Relaxed structures from a DFT study of B on Ga's site next to interstitial F in GaN (P63mc)

They can include metastable forms and reference structures, such as a clean host or a free molecule. Learned potentials proposed many of the starting structures, and made any amorphous part.

A periodic cell (BFGa149N150, charge -1), relaxed in DD-r2SCAN (18.4% exact exchange):
301
Lattice="15.8551 0 0 -7.9275 13.7309 0 0 0 15.4707" pbc="T T T"
Ga -0.002 1.829 0.003
Ga 3.171 1.831 0.004
Ga 6.341 1.834 0.002
Ga 9.512 1.831 0.004
Ga 12.685 1.829 0.003
Ga -1.586 4.577 0.002
Ga 1.586 4.579 0.003
Ga 11.097 4.579 0.003
Ga -3.174 7.323 0.003
Ga 0.001 7.323 0.003
Ga -1.586 10.07 0.004
Ga -3.174 12.814 0.002
Ga 0.002 12.814 0.002
N 6.341 7.554 1.805
N 4.956 9.954 1.805
N 7.727 9.954 1.805
N -0.004 1.825 1.945
N 3.166 1.833 1.948
N 6.341 1.842 1.946
N 9.516 1.833 1.948
N 12.687 1.825 1.945
N -1.586 4.577 1.945
N 1.588 4.583 1.945
N 4.776 4.637 1.943
N 7.907 4.637 1.943
N 11.095 4.583 1.945
N -3.178 7.323 1.945
N 0.006 7.323 1.945
N 3.183 7.331 1.927
N 9.499 7.331 1.927
N -4.819 10.056 1.943
N -1.586 10.065 1.948
N 1.647 10.056 1.943
N -6.385 12.768 1.943
N -3.181 12.81 1.946
N 0.009 12.81 1.946
N 3.213 12.768 1.943
N 6.341 12.801 1.927
B 6.341 9.154 2.131
Ga 1.572 0.891 2.572
Ga 4.754 0.916 2.578
Ga 7.928 0.916 2.578
Ga 11.11 0.891 2.572
Ga 14.269 0.893 2.577
Ga 0.003 3.66 2.577
Ga 3.186 3.685 2.572
Ga 6.341 3.685 2.576
Ga 9.497 3.685 2.572
Ga 12.68 3.66 2.577
Ga -1.586 6.412 2.577
Ga 1.604 6.419 2.577
Ga 11.079 6.419 2.577
Ga 4.815 6.509 2.556
Ga 7.868 6.509 2.556
Ga -3.199 9.156 2.572
Ga 0.027 9.156 2.572
Ga 3.288 9.154 2.556
Ga 9.395 9.154 2.556
Ga 4.814 11.798 2.556
Ga 7.868 11.798 2.556
Ga -4.778 11.888 2.576
Ga -1.586 11.898 2.578
Ga 1.605 11.888 2.576
F 6.341 9.154 3.483
N 1.582 0.908 4.513
N 4.756 0.915 4.52
N 7.926 0.915 4.52
N 11.101 0.908 4.513
N 14.269 0.898 4.521
N 0.001 3.661 4.521
N 3.176 3.668 4.513
N 6.341 3.667 4.519
N 9.507 3.668 4.513
N 12.682 3.661 4.521
N -1.586 6.41 4.521
N 1.6 6.417 4.522
N 4.79 6.439 4.51
N 7.892 6.439 4.51
N 11.083 6.417 4.522
N -3.18 9.155 4.513
N 0.008 9.155 4.513
N 3.215 9.168 4.51
N 9.468 9.168 4.51
N -4.762 11.898 4.519
N -1.586 11.901 4.52
N 1.589 11.898 4.519
N 4.765 11.855 4.51
N 7.917 11.855 4.51
Ga 3.168 1.832 5.146
Ga 9.515 1.832 5.146
Ga 4.759 4.599 5.145
Ga 7.923 4.599 5.145
Ga -4.778 10.062 5.145
Ga -1.586 10.067 5.146
Ga 1.605 10.062 5.145
Ga -6.36 12.802 5.145
Ga 3.187 12.802 5.145
Ga -0.003 1.824 5.151
Ga 6.341 1.836 5.153
Ga 12.685 1.824 5.151
Ga -1.586 4.577 5.153
Ga 1.59 4.582 5.151
Ga 11.093 4.582 5.151
Ga -3.178 7.325 5.151
Ga 0.006 7.325 5.151
Ga 3.197 7.339 5.157
Ga 9.485 7.339 5.157
Ga -3.177 12.813 5.153
Ga 0.004 12.813 5.153
Ga 6.341 12.784 5.157
Ga 6.341 7.314 5.319
Ga 4.747 10.074 5.319
Ga 7.935 10.074 5.319
N 6.341 9.154 5.635
N -0.001 1.835 7.096
N 3.171 1.83 7.09
N 6.341 1.829 7.097
N 9.511 1.83 7.09
N 12.683 1.835 7.096
N -1.586 4.577 7.098
N 1.581 4.575 7.096
N 4.738 4.55 7.091
N 7.945 4.55 7.091
N 11.101 4.575 7.096
N -3.168 7.321 7.096
N -0.004 7.321 7.096
N 3.169 7.322 7.107
N 9.514 7.322 7.107
N -4.725 10.067 7.091
N -1.586 10.071 7.09
N 1.552 10.067 7.091
N -6.328 12.845 7.091
N -3.17 12.817 7.097
N -0.002 12.817 7.097
N 3.156 12.845 7.091
N 6.341 12.817 7.107
N 6.341 7.153 7.269
N 4.608 10.155 7.269
N 8.074 10.155 7.269
Ga 6.341 9.154 7.586
Ga 1.591 0.926 7.728
Ga 4.755 0.916 7.728
Ga 7.927 0.916 7.728
Ga 11.092 0.926 7.728
Ga 14.269 0.917 7.728
Ga -0.002 3.662 7.731
Ga 3.164 3.651 7.728
Ga 6.341 3.666 7.723
Ga 9.518 3.651 7.728
Ga 12.685 3.662 7.731
Ga -1.586 6.406 7.731
Ga 1.583 6.407 7.728
Ga 11.099 6.407 7.728
Ga -3.16 9.154 7.728
Ga -0.013 9.154 7.728
Ga -4.761 11.898 7.723
Ga -1.586 11.9 7.728
Ga 1.588 11.898 7.723
Ga 4.728 6.363 7.783
Ga 7.955 6.363 7.783
Ga 3.118 9.152 7.783
Ga 9.565 9.152 7.783
Ga 4.731 11.947 7.783
Ga 7.951 11.947 7.783
N 6.341 9.154 9.634
N 1.588 0.923 9.677
N 4.755 0.916 9.676
N 7.928 0.916 9.676
N 11.095 0.923 9.677
N 14.269 0.93 9.676
N -0.002 3.662 9.678
N 3.165 3.656 9.677
N 6.341 3.659 9.674
N 9.517 3.656 9.677
N 12.685 3.662 9.678
N -1.586 6.406 9.678
N 1.573 6.401 9.676
N 4.725 6.387 9.718
N 7.958 6.387 9.718
N 11.11 6.401 9.676
N 3.137 9.138 9.718
N 9.546 9.138 9.718
N -3.164 9.153 9.677
N -0.008 9.153 9.677
N -4.755 11.901 9.674
N -1.586 11.899 9.676
N 1.583 11.901 9.674
N 4.753 11.937 9.718
N 7.93 11.937 9.718
Ga 0.001 1.833 10.311
Ga 3.17 1.831 10.314
Ga 6.341 1.83 10.308
Ga 9.513 1.831 10.314
Ga 12.682 1.833 10.311
Ga -1.586 4.577 10.311
Ga 1.584 4.575 10.311
Ga 4.753 4.563 10.321
Ga 7.93 4.563 10.321
Ga 11.099 4.575 10.311
Ga -3.169 7.323 10.311
Ga -0.003 7.323 10.311
Ga 3.153 7.313 10.327
Ga 6.341 7.326 10.252
Ga 9.529 7.313 10.327
Ga -4.743 10.074 10.321
Ga -1.586 10.069 10.314
Ga 1.571 10.074 10.321
Ga 4.758 10.068 10.252
Ga 7.924 10.068 10.252
Ga -6.332 12.825 10.321
Ga -3.171 12.816 10.308
Ga -0.001 12.816 10.308
Ga 3.16 12.825 10.321
Ga 6.341 12.835 10.327
N 6.341 7.308 12.21
N 4.743 10.077 12.21
N 7.94 10.077 12.21
N 0.001 1.832 12.26
N 3.171 1.831 12.262
N 6.341 1.828 12.256
N 9.512 1.831 12.262
N 12.682 1.832 12.26
N -1.586 4.577 12.259
N 1.585 4.575 12.26
N 4.755 4.562 12.262
N 7.928 4.562 12.262
N 11.098 4.575 12.26
N -3.17 7.324 12.26
N -0.003 7.324 12.26
N 3.159 7.317 12.263
N 9.524 7.317 12.263
N -4.744 10.076 12.262
N -1.586 10.07 12.262
N 1.571 10.076 12.262
N -6.33 12.824 12.262
N -3.169 12.817 12.256
N -0.003 12.817 12.256
N 3.157 12.824 12.262
N 6.341 12.829 12.263
Ga 6.341 9.154 12.785
Ga 1.586 0.917 12.898
Ga 4.757 0.915 12.892
Ga 7.926 0.915 12.892
Ga 11.097 0.917 12.898
Ga 14.269 0.92 12.896
Ga 0 3.661 12.893
Ga 3.17 3.66 12.898
Ga 6.341 3.657 12.895
Ga 9.513 3.66 12.898
Ga 12.683 3.661 12.893
Ga -1.586 6.408 12.893
Ga 1.581 6.406 12.896
Ga 4.757 6.405 12.858
Ga 7.926 6.405 12.858
Ga 11.102 6.406 12.896
Ga -3.17 9.154 12.898
Ga -0.002 9.154 12.898
Ga 3.169 9.156 12.858
Ga 9.514 9.156 12.858
Ga -4.753 11.903 12.895
Ga -1.586 11.901 12.892
Ga 1.581 11.903 12.895
Ga 4.753 11.901 12.858
Ga 7.93 11.901 12.858
N 6.341 9.154 14.698
N 1.585 0.913 14.844
N 4.756 0.915 14.838
N 7.926 0.915 14.838
N 11.098 0.913 14.844
N 14.269 0.917 14.839
N 0 3.661 14.839
N 3.173 3.663 14.844
N 6.341 3.662 14.839
N 9.51 3.663 14.844
N 12.683 3.661 14.839
N -1.586 6.409 14.839
N 1.584 6.407 14.839
N 4.752 6.406 14.8
N 7.931 6.406 14.8
N 11.099 6.407 14.839
N -3.174 9.156 14.844
N 0.002 9.156 14.844
N 3.167 9.152 14.8
N 9.516 9.152 14.8
N -4.758 11.9 14.839
N -1.586 11.901 14.838
N 1.585 11.9 14.839
N 4.756 11.904 14.8
N 7.927 11.904 14.8
Ga 6.341 7.348 15.366
Ga 4.777 10.057 15.366
Ga 7.906 10.057 15.366
Ga 4.76 4.592 15.467
Ga 7.922 4.592 15.467
Ga 3.178 7.328 15.451
Ga 9.505 7.328 15.451
Ga -4.772 10.066 15.467
Ga 1.6 10.066 15.467
Ga -6.354 12.804 15.467
Ga 3.181 12.804 15.467
Ga 6.341 12.807 15.451

A periodic cell (BFGa149N150, net moment 1 μB), relaxed in r2SCAN:
301
Lattice="15.919 0 0 -7.9595 13.7863 0 0 0 15.5531" pbc="T T T"
Ga 3.178 1.836 0.006
Ga 6.365 1.837 0.019
Ga 9.549 1.843 0.008
Ga 4.779 4.593 0.013
Ga 7.963 4.592 0.008
Ga 6.374 7.348 0.009
Ga 3.188 7.354 0.004
Ga 1.595 10.113 0.004
Ga 4.778 10.111 0.005
Ga 7.958 10.107 -0.001
Ga -6.373 12.865 -0.001
Ga -3.189 12.864 0.006
Ga 0 12.872 0.013
Ga 3.183 12.875 0.009
Ga 6.364 12.868 -0.001
N 0.001 1.84 1.944
N 12.733 1.83 1.933
N -1.565 4.608 1.914
N 1.61 4.6 1.947
N 11.162 4.606 1.94
N -3.16 7.37 1.914
N 0.016 7.362 1.945
N 9.543 7.355 1.933
N -4.774 10.111 1.944
N -1.579 10.123 1.947
N 3.186 1.838 1.958
N 6.374 1.842 1.976
N 9.556 1.858 1.967
N 4.795 4.593 1.969
N 7.979 4.59 1.967
N 6.385 7.346 1.967
N 3.198 7.357 1.957
N 1.602 10.121 1.957
N 4.784 10.115 1.96
N 7.961 10.11 1.953
N -6.369 12.867 1.952
N -3.183 12.869 1.958
N 0.008 12.886 1.969
N 3.186 12.886 1.967
N 6.368 12.869 1.953
Ga 12.774 3.674 2.536
Ga 11.16 6.468 2.536
Ga 1.592 0.92 2.59
Ga 4.777 0.92 2.599
Ga 7.972 0.937 2.623
Ga 11.137 0.939 2.617
Ga 14.328 0.923 2.585
Ga 0.017 3.681 2.575
Ga 3.197 3.677 2.594
Ga 6.389 3.679 2.623
Ga 9.577 3.692 2.614
Ga -1.579 6.442 2.572
Ga 1.604 6.438 2.589
Ga 4.787 6.434 2.602
Ga 7.973 6.419 2.617
Ga -3.172 9.204 2.575
Ga 0.01 9.2 2.589
Ga 3.191 9.196 2.597
Ga 6.374 9.187 2.599
Ga 9.554 9.19 2.585
Ga -4.776 11.948 2.59
Ga 7.959 11.948 2.591
Ga -1.585 11.96 2.594
Ga 1.598 11.959 2.602
Ga 4.775 11.956 2.599
N 1.594 0.917 4.543
N 14.329 0.922 4.541
N 0.043 3.677 4.524
N 3.213 3.675 4.546
N 12.82 3.666 4.462
N -1.566 6.449 4.526
N 1.615 6.44 4.542
N 11.176 6.513 4.462
N -3.162 9.228 4.524
N 0.016 9.208 4.542
N 3.195 9.198 4.549
N 9.555 9.191 4.541
N 7.956 11.947 4.546
N -4.777 11.951 4.543
N -1.579 11.975 4.546
N 4.776 0.92 4.55
N 7.984 0.958 4.585
N 11.119 0.96 4.589
N 6.413 3.679 4.585
N 9.635 3.725 4.591
N 4.795 6.432 4.555
N 7.982 6.393 4.589
N 6.375 9.18 4.556
N 1.6 11.966 4.555
N 4.769 11.961 4.556
Ga 11.276 4.672 5.049
Ga 0.005 1.845 5.176
Ga 3.184 1.838 5.187
Ga 6.361 1.835 5.209
Ga 12.742 1.861 5.168
Ga -1.538 4.608 5.165
Ga 1.624 4.6 5.178
Ga 4.802 4.593 5.193
Ga 6.393 7.336 5.202
Ga 9.575 7.348 5.168
Ga -3.146 7.394 5.165
Ga 0.026 7.368 5.175
Ga 3.205 7.358 5.187
Ga -4.768 10.112 5.176
Ga -1.572 10.136 5.178
Ga 1.607 10.126 5.187
Ga 4.785 10.116 5.19
Ga 7.965 10.108 5.183
Ga -6.37 12.866 5.182
Ga -3.185 12.868 5.187
Ga 0.011 12.892 5.193
Ga 3.182 12.898 5.202
Ga 6.368 12.874 5.183
Ga 9.546 1.913 5.286
Ga 8.021 4.553 5.286
N 11.94 5.056 6.8
N -0.004 1.838 7.132
N 3.162 1.832 7.141
N 12.713 1.886 7.126
N -1.413 4.627 7.114
N 1.654 4.607 7.131
N 4.791 4.589 7.145
N 9.582 7.31 7.126
N 0.057 7.386 7.127
N 3.221 7.362 7.141
N -3.068 7.492 7.114
N -4.778 10.107 7.132
N 1.618 10.138 7.141
N 4.792 10.12 7.144
N 7.964 10.098 7.136
N -1.552 10.158 7.131
N -6.38 12.86 7.135
N -3.2 12.852 7.141
N 0.002 12.885 7.145
N 6.359 12.878 7.136
N 6.306 1.803 7.157
N 6.425 7.298 7.156
N 3.165 12.945 7.156
N 9.393 1.998 7.294
N 8.019 4.379 7.294
F 10.335 4.129 7.563
Ga 12.903 3.714 7.74
Ga -1.535 6.467 7.748
Ga 11.26 6.561 7.74
Ga 1.575 0.908 7.776
Ga 4.731 0.893 7.791
Ga 7.888 0.906 7.819
Ga 14.309 0.932 7.766
Ga 11.08 1.027 7.802
Ga 6.32 3.622 7.819
Ga 0.089 3.673 7.779
Ga 3.204 3.669 7.784
Ga 8.021 6.326 7.802
Ga 1.626 6.443 7.772
Ga 4.8 6.424 7.786
Ga 0.024 9.216 7.772
Ga 3.199 9.2 7.779
Ga 6.383 9.164 7.776
Ga 9.553 9.17 7.766
Ga -3.142 9.27 7.779
Ga -4.794 11.939 7.776
Ga 7.947 11.941 7.774
Ga -1.589 11.97 7.784
Ga 1.595 11.974 7.786
Ga 4.76 11.975 7.776
B 9.187 3.466 7.95
N 9.361 3.567 9.574
N 1.57 0.909 9.73
N 4.737 0.897 9.743
N 11.112 0.93 9.743
N 14.306 0.922 9.72
N -0.007 3.672 9.73
N 3.161 3.666 9.737
N 12.71 3.68 9.676
N -1.589 6.435 9.707
N 1.595 6.433 9.727
N 4.77 6.424 9.739
N 7.953 6.401 9.743
N 11.133 6.411 9.676
N -3.191 9.188 9.73
N 0 9.194 9.727
N 3.183 9.191 9.732
N 6.362 9.178 9.728
N 9.543 9.172 9.72
N -4.795 11.935 9.73
N -1.612 11.934 9.737
N 1.58 11.949 9.739
N 7.944 11.94 9.727
N 4.762 11.95 9.728
N 7.895 0.874 9.763
N 6.296 3.643 9.763
Ga 11.043 4.538 10.226
Ga -1.61 4.6 10.346
Ga -3.189 7.335 10.346
Ga -0.017 1.835 10.365
Ga 3.157 1.829 10.378
Ga 6.32 1.811 10.4
Ga 9.485 1.801 10.365
Ga 12.713 1.845 10.352
Ga 1.58 4.596 10.373
Ga 4.739 4.59 10.392
Ga 7.894 4.557 10.365
Ga 6.365 7.341 10.369
Ga 9.546 7.331 10.352
Ga 0.002 7.354 10.358
Ga 3.184 7.353 10.372
Ga -4.787 10.098 10.365
Ga -1.597 10.1 10.373
Ga 1.592 10.11 10.372
Ga 4.775 10.11 10.367
Ga 7.953 10.099 10.364
Ga -3.205 12.849 10.378
Ga -0.024 12.839 10.392
Ga -6.383 12.859 10.369
Ga 3.172 12.871 10.369
Ga 6.355 12.868 10.364
N 11.099 4.57 12.223
N -0.012 1.834 12.316
N 3.17 1.834 12.331
N 6.347 1.827 12.347
N 9.527 1.829 12.315
N 12.721 1.836 12.305
N -1.608 4.592 12.299
N 1.583 4.595 12.324
N 4.76 4.593 12.341
N 7.939 4.579 12.315
N -3.195 7.341 12.299
N 6.362 7.347 12.323
N 9.542 7.342 12.305
N -0.001 7.352 12.311
N 3.182 7.353 12.326
N -4.786 10.102 12.316
N -1.597 10.103 12.324
N 1.591 10.109 12.326
N 4.774 10.109 12.322
N 7.954 10.104 12.317
N -6.378 12.862 12.322
N -3.195 12.858 12.331
N -0.01 12.855 12.341
N 3.175 12.866 12.323
N 6.359 12.866 12.317
Ga -0.013 3.674 12.947
Ga 9.533 3.666 12.948
Ga 12.705 3.68 12.917
Ga -1.596 6.432 12.937
Ga 11.131 6.406 12.917
Ga -3.193 9.182 12.947
Ga 1.578 0.914 12.962
Ga 4.757 0.909 12.977
Ga 7.943 0.91 12.975
Ga 11.128 0.919 12.951
Ga 14.314 0.919 12.952
Ga 3.171 3.672 12.972
Ga 6.351 3.667 12.975
Ga 1.589 6.434 12.959
Ga 4.771 6.432 12.971
Ga 7.951 6.42 12.951
Ga -0.001 9.188 12.959
Ga 3.183 9.191 12.964
Ga 6.363 9.185 12.962
Ga 9.545 9.18 12.952
Ga -4.788 11.939 12.962
Ga -1.603 11.94 12.972
Ga 1.588 11.946 12.971
Ga 4.768 11.948 12.962
Ga 7.95 11.943 12.958
N 1.587 0.916 14.914
N 4.772 0.917 14.929
N 7.957 0.922 14.928
N 11.133 0.921 14.906
N 14.322 0.918 14.904
N 0.003 3.675 14.899
N 3.186 3.675 14.923
N 6.368 3.673 14.928
N 9.55 3.676 14.903
N 12.728 3.679 14.881
N -1.585 6.438 14.887
N 1.596 6.436 14.912
N 4.779 6.432 14.925
N 7.956 6.424 14.906
N 11.142 6.427 14.881
N -3.184 9.194 14.899
N 0.004 9.194 14.912
N 3.186 9.192 14.918
N 6.366 9.186 14.917
N 9.548 9.187 14.904
N -4.781 11.946 14.914
N 4.771 11.95 14.917
N 7.954 11.945 14.912
N -1.593 11.951 14.923
N 1.592 11.952 14.925
Ga -0.005 1.838 15.544
Ga 12.728 1.838 15.533
Ga -1.59 4.599 15.519
Ga 1.593 4.597 15.548
Ga 11.142 4.595 15.538
Ga 9.547 7.347 15.533
Ga -3.18 7.353 15.519
Ga 0.004 7.355 15.545
Ga -4.778 10.106 15.544
Ga -1.59 10.111 15.548

A periodic cell (BFGa149N150, charge -1), relaxed in r2SCAN:
301
Lattice="15.919 0 0 -7.9595 13.7863 0 0 0 15.5531" pbc="T T T"
Ga -0.002 1.837 0.003
Ga 3.183 1.838 0.004
Ga 6.366 1.841 0.002
Ga 9.55 1.838 0.005
Ga 12.735 1.837 0.003
Ga -1.593 4.596 0.002
Ga 1.591 4.597 0.003
Ga 11.141 4.597 0.003
Ga -3.187 7.353 0.003
Ga 0.001 7.353 0.003
Ga -1.593 10.11 0.005
Ga -3.188 12.866 0.002
Ga 0.001 12.866 0.003
N 6.366 7.588 1.814
N 4.979 9.992 1.815
N 7.754 9.992 1.814
N 3.195 7.36 1.936
N 9.538 7.36 1.936
N 6.366 12.853 1.936
N -0.005 1.833 1.954
N 3.178 1.841 1.957
N 6.366 1.849 1.956
N 9.554 1.841 1.957
N 12.737 1.833 1.954
N -1.593 4.596 1.955
N 1.593 4.601 1.954
N 11.139 4.601 1.954
N 4.794 4.656 1.952
N 7.938 4.656 1.952
N -3.192 7.353 1.954
N 0.005 7.353 1.954
N -4.839 10.097 1.952
N -1.593 10.106 1.957
N 1.653 10.097 1.952
N -6.411 12.82 1.952
N 3.225 12.82 1.952
N -3.195 12.862 1.956
N 0.008 12.862 1.956
B 6.366 9.191 2.145
Ga 1.578 0.894 2.586
Ga 4.773 0.92 2.593
Ga 7.96 0.92 2.593
Ga 11.155 0.894 2.586
Ga 14.326 0.897 2.592
Ga 0.002 3.674 2.592
Ga 3.198 3.7 2.586
Ga 6.366 3.7 2.59
Ga 9.535 3.7 2.586
Ga 12.73 3.674 2.592
Ga -1.593 6.438 2.592
Ga 1.61 6.445 2.592
Ga 11.123 6.445 2.592
Ga 4.834 6.536 2.57
Ga 7.899 6.536 2.57
Ga -3.213 9.193 2.586
Ga 0.027 9.193 2.586
Ga 3.301 9.191 2.57
Ga 9.432 9.191 2.57
Ga 4.833 11.846 2.57
Ga 7.899 11.846 2.57
Ga -4.798 11.937 2.59
Ga -1.593 11.947 2.593
Ga 1.611 11.937 2.59
F 6.367 9.19 3.506
N 1.588 0.912 4.536
N 4.775 0.919 4.543
N 7.958 0.919 4.543
N 11.145 0.912 4.536
N 14.326 0.902 4.545
N 0 3.676 4.544
N 3.187 3.683 4.536
N 6.366 3.682 4.542
N 9.545 3.683 4.536
N 12.732 3.676 4.544
N -1.593 6.436 4.544
N 1.605 6.442 4.545
N 11.127 6.442 4.545
N 4.809 6.465 4.533
N 7.924 6.465 4.533
N -3.193 9.192 4.536
N 0.007 9.192 4.536
N 3.226 9.205 4.533
N 9.506 9.205 4.533
N -4.781 11.946 4.542
N -1.593 11.949 4.543
N 1.595 11.946 4.542
N 4.784 11.903 4.533
N 7.949 11.903 4.533
Ga -0.003 1.832 5.179
Ga 3.18 1.84 5.174
Ga 6.366 1.844 5.182
Ga 9.552 1.84 5.174
Ga 12.736 1.832 5.179
Ga -1.593 4.596 5.181
Ga 1.595 4.601 5.179
Ga 4.778 4.617 5.173
Ga 7.955 4.617 5.173
Ga 11.137 4.601 5.179
Ga -3.192 7.355 5.179
Ga 0.005 7.355 5.179
Ga 3.209 7.368 5.185
Ga 9.523 7.368 5.185
Ga -4.797 10.102 5.173
Ga -1.593 10.108 5.174
Ga 1.611 10.102 5.173
Ga 6.366 12.836 5.185
Ga -6.386 12.854 5.173
Ga -3.19 12.865 5.182
Ga 0.003 12.865 5.182
Ga 3.199 12.854 5.173
Ga 6.366 7.342 5.347
Ga 4.764 10.116 5.348
Ga 7.968 10.116 5.347
N 6.366 9.191 5.669
N -0.001 1.842 7.133
N 3.184 1.838 7.127
N 6.366 1.836 7.134
N 9.549 1.838 7.127
N 12.734 1.842 7.133
N -1.593 4.596 7.134
N 1.587 4.594 7.133
N 4.756 4.568 7.128
N 7.976 4.568 7.128
N 11.145 4.594 7.133
N -3.182 7.351 7.133
N -0.005 7.351 7.133
N 3.182 7.353 7.144
N 9.551 7.353 7.144
N -4.744 10.108 7.128
N -1.593 10.112 7.127
N 1.558 10.108 7.128
N -6.355 12.897 7.128
N -3.183 12.868 7.134
N -0.003 12.868 7.134
N 3.168 12.897 7.128
N 6.366 12.868 7.144
N 6.366 7.181 7.305
N 4.625 10.196 7.306
N 8.107 10.196 7.306
Ga 6.366 9.191 7.628
Ga 1.597 0.93 7.77
Ga 4.774 0.92 7.769
Ga 7.959 0.92 7.769
Ga 11.136 0.93 7.77
Ga 14.326 0.92 7.77
Ga -0.003 3.677 7.773
Ga 3.176 3.666 7.77
Ga 6.366 3.681 7.765
Ga 9.556 3.666 7.77
Ga 12.735 3.677 7.773
Ga -1.593 6.432 7.773
Ga 1.589 6.433 7.77
Ga 4.747 6.388 7.826
Ga 7.986 6.388 7.826
Ga 11.143 6.433 7.77
Ga -3.173 9.191 7.77
Ga -0.013 9.191 7.77
Ga 3.129 9.19 7.826
Ga 9.603 9.19 7.826
Ga -4.781 11.946 7.765
Ga -1.593 11.948 7.769
Ga 1.594 11.946 7.765
Ga 4.749 11.995 7.826
Ga 7.984 11.995 7.826
N 1.593 0.926 9.727
N 4.774 0.92 9.727
N 7.959 0.92 9.727
N 11.139 0.926 9.727
N 14.326 0.933 9.727
N -0.003 3.677 9.728
N 3.178 3.671 9.727
N 6.366 3.675 9.724
N 9.555 3.671 9.727
N 12.735 3.677 9.728
N -1.593 6.432 9.728
N 1.579 6.427 9.727
N 11.154 6.427 9.727
N -3.178 9.19 9.727
N -0.009 9.19 9.727
N 6.366 9.191 9.684
N -4.775 11.949 9.724
N -1.593 11.947 9.727
N 1.589 11.949 9.724
N 4.744 6.413 9.769
N 7.989 6.413 9.769
N 3.149 9.175 9.769
N 9.583 9.175 9.769
N 4.772 11.985 9.769
N 7.961 11.985 9.769
Ga 6.366 7.356 10.309
Ga 4.777 10.109 10.309
Ga 7.955 10.109 10.309
Ga 0 1.841 10.367
Ga 3.182 1.839 10.37
Ga 6.366 1.838 10.363
Ga 9.55 1.839 10.37
Ga 12.732 1.841 10.367
Ga -1.593 4.596 10.367
Ga 1.589 4.593 10.367
Ga 4.771 4.582 10.376
Ga 7.961 4.582 10.376
Ga 11.143 4.593 10.367
Ga 3.165 7.343 10.383
Ga 9.567 7.343 10.383
Ga -3.183 7.353 10.367
Ga -0.004 7.353 10.367
Ga -4.763 10.114 10.377
Ga -1.593 10.11 10.37
Ga 1.577 10.114 10.377
Ga -6.359 12.877 10.376
Ga -3.185 12.868 10.363
Ga -0.002 12.868 10.363
Ga 3.172 12.877 10.377
Ga 6.366 12.887 10.383
N 0 1.84 12.324
N 3.183 1.838 12.326
N 6.366 1.835 12.32
N 9.55 1.838 12.326
N 12.732 1.84 12.324
N -1.593 4.596 12.323
N 1.59 4.594 12.324
N 4.774 4.581 12.326
N 7.959 4.581 12.326
N 11.142 4.594 12.324
N 3.171 7.346 12.328
N 6.366 7.338 12.275
N 9.561 7.346 12.328
N -3.183 7.354 12.324
N -0.003 7.354 12.324
N -4.764 10.117 12.326
N -1.593 10.11 12.326
N 1.577 10.117 12.326
N 4.761 10.118 12.275
N 7.971 10.118 12.275
N -6.356 12.875 12.326
N -3.183 12.869 12.32
N -0.004 12.869 12.32
N 3.17 12.875 12.326
N 6.366 12.88 12.328
Ga 4.775 6.431 12.928
Ga 7.957 6.431 12.928
Ga 3.181 9.193 12.928
Ga 6.366 9.191 12.856
Ga 9.552 9.193 12.928
Ga 4.771 11.949 12.928
Ga 7.961 11.949 12.928
Ga 1.592 0.92 12.967
Ga 4.775 0.919 12.961
Ga 7.957 0.919 12.961
Ga 11.141 0.92 12.967
Ga 14.326 0.924 12.965
Ga -0.001 3.676 12.962
Ga 3.182 3.675 12.967
Ga 6.366 3.671 12.965
Ga 9.55 3.675 12.967
Ga 12.733 3.676 12.962
Ga -1.593 6.434 12.962
Ga 1.587 6.432 12.965
Ga 11.146 6.432 12.965
Ga -3.184 9.192 12.967
Ga -0.003 9.192 12.967
Ga -1.593 11.949 12.961
Ga -4.773 11.951 12.965
Ga 1.586 11.951 12.965
N 6.366 9.191 14.776
N 1.591 0.917 14.922
N 4.775 0.919 14.916
N 7.958 0.919 14.916
N 11.142 0.917 14.922
N 14.326 0.92 14.917
N -0.001 3.676 14.917
N 3.185 3.678 14.922
N 6.366 3.677 14.917
N 9.548 3.678 14.922
N 12.733 3.676 14.916
N -1.593 6.435 14.916
N 1.59 6.433 14.917
N 4.77 6.432 14.879
N 7.962 6.432 14.879
N 11.143 6.433 14.917
N -3.187 9.193 14.922
N 0.001 9.193 14.922
N 3.179 9.189 14.879
N 9.554 9.189 14.879
N -4.778 11.948 14.917
N -1.593 11.949 14.916
N 1.591 11.948 14.917
N 4.775 11.953 14.879
N 7.958 11.953 14.879
Ga 6.366 7.377 15.45
Ga 7.937 10.098 15.45
Ga 4.779 4.61 15.55
Ga 7.954 4.61 15.55
Ga 3.19 7.357 15.534
Ga 9.542 7.357 15.534
Ga -4.792 10.107 15.55
Ga 4.795 10.098 15.45
Ga -6.38 12.856 15.55
Ga 6.366 12.858 15.534
Ga 1.606 10.107 15.55
Ga 3.193 12.856 15.55
